Relaxed structures: Fm-3m Na2S(111) on P-3m1 BaMg2As2(0001)

1 cell of Na2S(111) on 1 of BaMg2As2(0001), with [1-10] along [11-20]; the film is strained by −2.4% and −2.4% in the plane and +1.7% along its normal. The learned potential PET-MAD placed the film on the substrate, for up to three pairs of terminations. DFT then relaxed up to 6 Å on each side of the interface, with the rest of the substrate held and the rest of the film rigid, and the same atoms of each slab alone.

The interface (6 As, 3 Ba, 6 Mg, 10 Na and 5 S atoms), relaxed in r2SCAN+rVV10:
30
Lattice="4.468 0 0 -2.234 3.8694 0 0 0 53.76" pbc="T T F"
Mg 2.23 1.292 7.02
As -0.003 2.58 7.597
Ba 0.002 0.005 9.794
As 2.234 1.29 11.9
Mg 0 2.58 12.699
Mg 2.234 1.29 14.596
As 0 2.58 15.394
Ba 0 0 17.512
As 2.234 1.29 19.629
Mg 0 2.58 20.427
Mg 2.234 1.29 22.325
As 0 2.58 23.123
Ba 0 0.001 25.227
As 2.232 1.292 27.401
Mg -0.001 2.582 28.108
Na -0.003 0.004 29.668
S -0.003 2.584 30.695
Na 2.232 1.294 31.583
Na -0.008 2.586 33.481
S 2.226 1.296 34.444
Na 4.46 0.007 35.41
Na 2.226 1.296 37.267
S 4.46 0.006 38.239
Na -0.008 2.586 39.211
Na 4.46 0.006 41.068
S -0.008 2.586 42.04
Na 2.221 1.293 43.007
Na 0.004 2.592 44.848
S 2.236 1.299 45.856
Na -0.001 0.007 46.765

The strained slab of Fm-3m Na2S(111) alone (10 Na and 5 S atoms), relaxed in r2SCAN+rVV10:
15
Lattice="4.468 0 0 -2.234 3.8694 0 0 0 30.24" pbc="T T F"
Na 4.458 0.004 6.607
S -0.01 2.584 7.511
Na 2.225 1.292 8.517
Na -0.01 2.591 10.351
S 2.224 1.3 11.321
Na 4.456 0.009 12.278
Na 2.222 1.298 14.135
S 4.456 0.009 15.107
Na -0.012 2.588 16.079
Na 4.456 0.009 17.936
S -0.012 2.588 18.908
Na 2.217 1.295 19.875
Na 0 2.594 21.716
S 2.232 1.301 22.724
Na -0.005 0.009 23.633
